Relaxed structures: P-3m1 TiTe2(0001) on Im-3m V(110)

4 cells of TiTe2(0001) on 8 of V(110), with [1-100] along [3-31]; the film is strained by +3.4% and −2.1% in the plane and −0.4% along its normal. The learned potential PET-MAD placed the film on the substrate, for up to three pairs of terminations. DFT then relaxed up to 6 Å on each side of the interface, with the rest of the substrate held and the rest of the film rigid, and the same atoms of each slab alone.

The interface (16 Te, 8 Ti and 48 V atoms), relaxed in r2SCAN+rVV10:
72
Lattice="-4.2996 4.8645 0 -6.0195 -4.8645 0 0 0 35.84" pbc="T T F"
V -5.157 -3.66 6.627
V -8.597 -1.228 6.627
V -6.017 -1.228 6.627
V -3.437 -1.228 6.627
V -6.877 1.204 6.627
V -4.297 1.204 6.627
V -1.717 1.204 6.627
V -5.157 3.636 6.627
V -6.879 -2.441 8.592
V -4.299 -2.441 8.592
V -7.739 -0.009 8.592
V -5.159 -0.009 8.592
V -2.579 -0.009 8.592
V -6.019 2.423 8.592
V -3.439 2.423 8.592
V -4.299 4.855 8.592
V -5.16 -3.65 10.727
V -8.6 -1.218 10.727
V -6.02 -1.218 10.727
V -3.44 -1.218 10.727
V -6.88 1.214 10.727
V -4.3 1.214 10.727
V -1.721 1.214 10.727
V -5.16 3.647 10.727
V -6.028 -4.833 12.79
V -6.869 -2.409 12.831
V -4.298 -2.448 12.844
V -7.732 0.006 12.825
V -5.135 -0.025 12.799
V -2.572 -0.001 12.78
V -6.039 2.431 12.786
V -3.413 2.436 12.789
V -4.262 1.229 14.832
V -5.171 3.651 14.831
V -8.577 -1.173 14.944
V -3.429 -1.219 14.94
V -1.704 1.228 14.924
V -5.16 -3.6 14.984
V -6.002 -1.243 14.99
V -6.893 1.192 14.952
V -5.085 0.048 16.796
V -0.039 0.019 16.795
V -6.013 2.421 16.815
V -3.452 2.443 16.788
V -7.753 -0.017 17.047
V -2.539 -0.004 17.029
V -6.904 -2.413 17.137
V -4.273 -2.407 17.246
Te -5.876 -0.636 19.22
Te -9.462 0.588 19.235
Te -2.279 -1.828 19.319
Te -2.883 1.759 19.287
Ti -7.997 -1.102 21.028
Ti -1.421 0.193 21.04
Ti -4.442 -2.269 21.07
Ti -5.086 1.446 21.097
Te -6.588 -2.68 22.715
Te -3.6 -0.226 22.676
Te -7.258 0.967 22.688
Te -4.211 3.441 22.676
Te -5.721 -0.65 25.916
Te -9.376 0.566 25.916
Te -2.712 1.782 25.916
Te -6.366 2.999 25.916
Ti -4.264 -2.278 27.612
Ti -7.919 -1.062 27.612
Ti -1.254 0.154 27.612
Ti -4.909 1.37 27.612
Te -6.456 -2.673 29.312
Te -3.446 -0.241 29.312
Te -7.101 0.976 29.312
Te -4.091 3.408 29.312

The strained slab of P-3m1 TiTe2(0001) alone (16 Te and 8 Ti atoms), relaxed in r2SCAN+rVV10:
24
Lattice="-4.2996 4.8645 0 -6.0195 -4.8645 0 0 0 23.04" pbc="T T F"
Te -5.836 -0.647 6.521
Te -9.491 0.57 6.521
Te -2.827 1.785 6.521
Te -6.481 3.002 6.521
Ti -4.37 -2.266 8.223
Ti -8.027 -1.052 8.223
Ti -1.361 0.167 8.222
Ti -5.018 1.382 8.222
Te -6.564 -2.679 9.903
Te -3.554 -0.246 9.902
Te -7.209 0.969 9.902
Te -4.199 3.401 9.902
Te -5.723 -0.646 13.092
Te -9.378 0.57 13.092
Te -2.714 1.786 13.092
Te -6.368 3.002 13.092
Ti -4.266 -2.274 14.787
Ti -7.92 -1.058 14.787
Ti -1.256 0.158 14.787
Ti -4.911 1.374 14.787
Te -6.458 -2.669 16.488
Te -3.448 -0.237 16.488
Te -7.103 0.979 16.488
Te -4.093 3.412 16.488
